Relaxed structures from a DFT study of the aqueous cleavage of the Si-Si bond of Si(OSiH3)3-SiH3 (a cluster model of silicon under its native oxide) by water; 3 further explicit waters

They can include metastable forms and fragments. Learned potentials proposed many of the starting structures.

The reactants' complex (20 H, 7 O and 5 Si atoms, singlet), relaxed in B3LYP-D4 in a continuum of water:
32
pbc="F F F"
Si 2.429 1.605 1.361
O 1.385 0.359 1.025
Si 1.082 -0.758 -0.137
O -0.442 -1.313 0.116
Si -1.305 -2.365 1.069
O 1.108 0 -1.571
Si 0.828 0.172 -3.185
Si 2.652 -2.487 -0.057
O -1.005 2.749 -0.602
O -2.38 0.45 -1.289
O -3.586 0.759 1.197
O -1.121 1.728 1.979
H 3.825 1.136 1.202
H 2.169 2.731 0.434
H 2.18 2.023 2.757
H -2.642 -2.514 0.456
H -1.422 -1.813 2.437
H -0.603 -3.669 1.11
H -0.192 -0.808 -3.627
H 0.349 1.55 -3.434
H 2.095 -0.06 -3.915
H 2.36 -3.483 -1.12
H 4.012 -1.93 -0.272
H 2.606 -3.16 1.266
H -0.084 2.755 -0.901
H -0.965 2.479 0.348
H -1.877 1.29 -1.155
H -1.763 -0.238 -0.982
H -3.94 -0.081 1.526
H -3.29 0.575 0.272
H -1.996 1.302 1.815
H -0.468 1.016 1.877

The products' complex (20 H, 7 O and 5 Si atoms, singlet), relaxed in B3LYP-D4 in a continuum of water:
32
pbc="F F F"
Si -0.183 1.874 1.984
O 0.41 0.493 1.324
Si 0.486 -0.957 0.622
O -0.567 -1.99 1.277
Si -1.884 -2.413 2.166
O 0.103 -0.738 -0.964
Si -0.077 -1.664 -2.335
Si -3.123 0.385 -0.702
O 1.956 -1.617 0.769
O 3.977 -0.245 -0.255
O 0.665 1.963 -1.754
O 3.051 2.306 -0.452
H 0.953 2.634 2.554
H -0.851 2.686 0.941
H -1.152 1.539 3.053
H -3.033 -2.646 1.26
H -2.215 -1.332 3.125
H -1.566 -3.659 2.901
H -0.91 -2.85 -2.03
H 1.258 -2.096 -2.811
H -0.732 -0.814 -3.351
H -3.027 -0.943 -1.353
H -2.341 1.382 -1.467
H -2.597 0.294 0.681
H -4.546 0.802 -0.646
H 2.734 -1.124 0.376
H 4.187 -0.525 -1.159
H 3.661 0.694 -0.34
H 0.374 1.076 -1.464
H -0.06 2.554 -1.499
H 2.891 2.683 0.426
H 2.16 2.246 -0.878

An intermediate (20 H, 7 O and 5 Si atoms, singlet), relaxed in B3LYP-D4 in a continuum of water:
32
pbc="F F F"
Si 3.442 1.563 0.078
O 2.175 0.824 0.769
Si 0.53 0.204 0.628
O 0.052 1.019 2.018
Si 0.826 2.069 3.02
O -1.203 -0.469 0.553
Si -2.444 0.056 1.509
Si 0.072 1.127 -1.484
O -1.776 -2.338 -1.001
O -2.713 -1.436 -3.258
O 1.072 -1.396 0.794
O 0.609 -3.268 -1.117
H 3.854 0.895 -1.188
H 4.597 1.527 1.013
H 3.154 2.989 -0.236
H 1.33 3.262 2.297
H -0.182 2.514 4.015
H 1.948 1.426 3.746
H -2.682 1.516 1.396
H -3.66 -0.635 0.996
H -2.293 -0.315 2.936
H -1.103 2.043 -1.406
H -0.282 0.071 -2.476
H 1.187 1.915 -2.088
H -2.137 -1.975 -1.877
H -1.549 -1.526 -0.36
H -2.299 -0.581 -3.461
H -3.665 -1.25 -3.216
H 0.883 -2.599 -0.436
H 2.031 -1.414 0.933
H -0.873 -2.784 -1.175
H 1.097 -3.034 -1.922

An intermediate (20 H, 7 O and 5 Si atoms, singlet), relaxed in B3LYP-D4 in a continuum of water:
32
pbc="F F F"
Si -2.377 -0.605 -1.026
O -0.892 -0.654 -0.302
Si 0.125 0.421 0.497
O 1.548 -0.21 1.052
Si 2.315 -1.054 2.229
O -0.063 2.031 0.174
Si -0.873 3.428 0.447
Si -1.102 0.311 2.552
O 2.207 -1.924 -1.884
O 0.291 -3.233 -0.412
O -0.477 1.425 -3.171
O 1.176 0.486 -1.251
H -2.245 -0.984 -2.452
H -2.947 0.758 -0.915
H -3.267 -1.575 -0.345
H 1.895 -2.477 2.195
H 2.003 -0.489 3.566
H 3.773 -0.963 1.986
H 0.108 4.504 0.728
H -1.662 3.781 -0.757
H -1.79 3.287 1.605
H -2.568 0.521 2.344
H -0.702 1.272 3.626
H -0.981 -1.048 3.169
H -0.176 -2.385 -0.262
H 3.089 -2.028 -1.494
H 0.581 -3.516 0.469
H 1.615 -2.503 -1.345
H -0.125 2.214 -3.612
H -0.663 0.802 -3.891
H 0.617 0.8 -2.008
H 1.567 -0.391 -1.514

An intermediate (20 H, 7 O and 5 Si atoms, singlet), relaxed in B3LYP-D4 in a continuum of water:
32
pbc="F F F"
Si -0.779 -3.279 1.083
O -0.682 -2.261 -0.208
Si -0.255 -0.881 -0.926
O 1.235 -0.437 -0.39
Si 2.663 0.082 -1.076
O -0.144 -1.129 -2.523
Si -0.551 -0.683 -4.058
Si -0.05 3.16 -0.194
O -2.574 0.333 1.861
O -0.538 1.398 2.881
O 1.241 -0.349 2.433
O -1.346 0.268 -0.562
H 0.583 -3.591 1.576
H -1.451 -4.518 0.632
H -1.569 -2.64 2.162
H 3.46 -1.099 -1.483
H 3.383 0.852 -0.04
H 2.377 0.925 -2.258
H -1.372 0.55 -4.022
H 0.695 -0.438 -4.82
H -1.317 -1.783 -4.688
H -0.517 4.564 -0.547
H 0.092 3.414 1.319
H 1.425 3.331 -0.523
H -2.717 -0.56 2.214
H 1.334 -0.392 1.456
H -0.339 2.171 2.295
H -1.415 0.954 2.504
H 2.123 -0.128 2.772
H 0.226 0.708 2.726
H -0.99 1.249 -0.532
H -2.235 0.207 0.938
